Relaxed structures: In0.4375Ga0.5625As/In0.125Ga0.875As0.5Sb0.5 on In0.5Al0.5As(001)

Each layer is strained to the substrate's lattice, and an alloy is one quasirandom cell.

Bulk In0.125Ga0.875As0.5Sb0.5, strained in its (001) plane (8 As, 14 Ga, 2 In and 8 Sb atoms), relaxed in r2SCAN+rVV10:
32
Lattice="8.3099 0 0 0 8.3099 0 0 0 11.9674" pbc="T T T"
Ga 4.237 4.235 0.776
Ga 8.193 4.129 0.872
Ga 4.147 8.229 0.883
In 0.011 0.022 0.998
Sb 2.094 4.156 2.307
As 6.185 4.184 2.3
As 2.21 8.279 2.401
As 6.105 8.287 2.382
Ga 6.118 2.093 3.676
Ga 2.209 1.98 3.764
Ga 6.205 6.227 3.762
Ga 2.097 6.304 3.854
As 4.18 2.061 5.188
Sb 8.306 2.056 5.164
As 4.18 6.248 5.202
As 8.281 6.276 5.176
Ga 4.147 4.148 6.504
Ga 4.23 0.008 6.605
Ga 0.028 4.266 6.597
Ga 8.227 8.224 6.699
As 6.198 0.044 8.072
Sb 6.202 4.108 8.07
Sb 2.133 4.201 8.159
Sb 2.106 8.273 8.189
Ga 6.207 1.977 9.57
Ga 2.091 2.095 9.698
In 6.111 6.328 9.702
Ga 2.213 6.223 9.828
Sb 8.261 2.117 11.177
Sb 4.189 2.043 11.257
Sb 0.054 6.182 11.276
As 4.114 6.265 11.372

A superlattice of the two layers (38 As, 35 Ga, 13 In and 10 Sb atoms), relaxed in r2SCAN:
96
Lattice="8.3099 0 0 0 8.3099 0 0 0 35.3702" pbc="T T T"
Ga 4.175 4.181 0.674
In 8.282 4.248 0.708
In 8.261 8.217 0.745
Ga 4.197 8.275 0.706
As 2.187 4.254 2.116
As 2.177 8.209 2.142
As 6.112 4.166 2.201
As 6.123 8.296 2.264
In 2.117 2.091 3.608
Ga 6.171 2.101 3.607
Ga 2.146 6.216 3.59
Ga 6.163 6.208 3.614
As 0 6.148 4.895
As 8.193 2.174 5.01
As 4.254 2.078 5.144
As 4.152 6.229 5.057
Ga 8.264 4.199 6.425
In 8.271 8.279 6.448
Ga 4.177 4.184 6.464
Ga 4.19 8.278 6.468
As 2.072 4.156 7.764
As 2.18 0.006 7.854
As 6.213 4.261 7.883
As 6.125 8.213 7.971
In 2.141 2.107 9.406
In 6.177 2.103 9.417
In 2.129 6.211 9.398
Ga 6.175 6.218 9.403
As 8.203 6.229 10.776
As 0.008 2.082 10.895
As 4.257 6.217 10.977
As 4.156 2.09 11.101
Ga 4.195 4.192 12.428
In 8.269 4.193 12.414
Ga 4.187 8.271 12.424
In 8.282 8.272 12.401
As 2.18 4.268 13.828
As 6.144 0.002 13.934
As 6.126 4.153 13.948
As 2.169 8.201 13.852
In 2.132 2.096 15.305
Ga 6.167 2.073 15.324
Ga 2.128 6.217 15.315
Ga 6.193 6.237 15.301
As 8.298 6.158 16.626
As 8.204 2.156 16.699
As 4.178 6.246 16.749
As 4.252 2.06 16.868
Ga 4.253 4.198 18.142
Ga 8.201 4.175 18.107
Ga 4.191 8.263 18.214
In 8.295 8.293 18.179
Sb 2.074 4.17 19.601
As 6.227 4.194 19.614
As 2.179 8.276 19.645
As 6.148 8.282 19.695
Ga 2.186 1.973 21.039
Ga 6.156 2.093 20.988
Ga 6.219 6.229 21.083
Ga 2.093 6.318 21.142
Sb 0.01 2.054 22.499
As 4.175 2.058 22.468
As 4.175 6.252 22.509
As 8.292 6.279 22.499
Ga 4.146 4.143 23.82
Ga 4.221 0.012 23.922
Ga 0.038 4.27 23.925
Ga 8.229 8.221 24.029
As 6.195 0.036 25.4
Sb 6.207 4.105 25.398
Sb 2.135 4.201 25.498
Sb 2.101 8.272 25.528
Ga 6.212 1.968 26.908
Ga 2.081 2.094 27.042
In 6.126 6.324 27.049
Ga 2.209 6.223 27.177
Sb 8.258 2.107 28.545
Sb 4.188 2.041 28.587
Sb 0.058 6.182 28.663
As 4.117 6.272 28.712
Ga 4.24 4.232 30.071
Ga 8.188 4.116 30.228
Ga 4.139 8.237 30.2
In 0.022 0.027 30.37
Sb 2.127 4.144 31.631
As 6.149 4.172 31.636
As 6.076 8.291 31.719
As 2.241 8.29 31.773
Ga 6.056 2.086 33.043
Ga 2.272 2.004 33.149
Ga 6.166 6.225 33.097
Ga 2.138 6.279 33.198
Sb 8.293 2.06 34.414
As 8.275 6.249 34.41
As 4.19 6.229 34.628
As 4.19 2.071 34.683
